Relaxed structures: BaSnO3/KNbO3 on SrZrO3(001)

Each layer is strained to the substrate's lattice, and an alloy is one ordered cell. In a superlattice, the layers' middles were held while the interfaces relaxed.

A superlattice of the two layers (Ba11K13Nb13O72Sn11), relaxed in r2SCAN:
120
Lattice="5.812 0 0 0 5.812 0 0 0 48.5129" pbc="T T T"
Sn 0 0 0.016
O 1.489 1.489 0.086
O 4.323 1.489 0.085
O 1.489 4.323 0.086
O 4.323 4.323 0.085
O 0 0 2.074
Ba 2.906 0 2.077
Ba 0 2.906 2.077
O 2.906 2.906 2.058
Sn 0 0 4.149
O 1.453 1.453 4.141
O 4.359 1.453 4.141
Sn 2.906 2.906 4.146
O 1.453 4.359 4.141
O 4.359 4.359 4.141
O 0 0 6.216
Ba 2.906 0 6.222
Ba 0 2.906 6.222
O 2.906 2.906 6.216
Sn 0 0 8.29
O 1.453 1.453 8.29
O 4.359 1.453 8.29
Sn 2.906 2.906 8.29
O 1.453 4.359 8.29
O 4.359 4.359 8.29
O 0 0 10.362
Ba 2.906 0 10.362
Ba 0 2.906 10.362
O 2.906 2.906 10.362
Sn 0 0 12.434
O 1.453 1.453 12.434
O 4.359 1.453 12.434
Sn 2.906 2.906 12.434
O 1.453 4.359 12.434
O 4.359 4.359 12.434
O 0 0 14.507
Ba 2.906 0 14.507
Ba 0 2.906 14.507
O 2.906 2.906 14.507
Sn 0 0 16.579
O 1.454 1.452 16.575
O 4.358 1.452 16.575
Sn 2.906 2.906 16.579
O 1.454 4.36 16.575
O 4.358 4.36 16.575
O 0 0 18.648
Ba 0 2.906 18.645
O 2.906 2.906 18.648
Ba 2.906 0 18.673
Sn 0 0 20.714
O 1.433 1.473 20.718
O 4.379 1.473 20.718
Sn 2.906 2.906 20.714
O 1.433 4.339 20.718
O 4.379 4.339 20.718
K 2.906 0 22.715
Ba 0 2.906 22.707
O 0 0 22.829
O 2.906 2.906 22.829
Nb 0 0 24.766
O 1.439 1.467 24.768
O 4.373 1.467 24.768
Nb 2.906 2.906 24.766
O 1.439 4.345 24.768
O 4.373 4.345 24.768
O 0 0 26.751
K 2.906 0 26.759
K 0 2.906 26.781
O 2.906 2.906 26.751
Nb 0 0 28.731
O 1.453 1.453 28.729
O 4.359 1.453 28.729
Nb 2.906 2.906 28.731
O 1.453 4.359 28.729
O 4.359 4.359 28.729
O 0 0 30.706
K 2.906 0 30.711
K 0 2.906 30.713
O 2.906 2.906 30.706
Nb 0 0 32.687
O 1.453 1.453 32.688
O 4.359 1.453 32.687
Nb 2.906 2.906 32.687
O 1.453 4.359 32.688
O 4.359 4.359 32.687
O 0 0 34.666
K 2.906 0 34.666
K 0 2.906 34.666
O 2.906 2.906 34.666
Nb 0 0 36.644
O 1.453 1.453 36.644
O 4.359 1.453 36.644
Nb 2.906 2.906 36.644
O 1.453 4.359 36.644
O 4.359 4.359 36.644
O 0 0 38.622
K 2.906 0 38.622
K 0 2.906 38.622
O 2.906 2.906 38.622
Nb 0 0 40.612
O 1.455 1.455 40.6
O 4.357 1.455 40.599
Nb 2.906 2.906 40.595
O 1.455 4.357 40.6
O 4.357 4.357 40.599
O 0 0 42.574
K 2.906 0 42.577
K 0 2.906 42.577
O 2.906 2.906 42.58
Nb 2.906 2.906 44.54
Nb 0 0 44.579
O 1.458 1.458 44.553
O 4.354 1.458 44.553
O 1.458 4.354 44.553
O 4.354 4.354 44.553
O 0 0 46.5
K 2.906 0 46.522
K 0 2.906 46.522
O 2.906 2.906 46.555
Nb 2.906 2.906 48.505
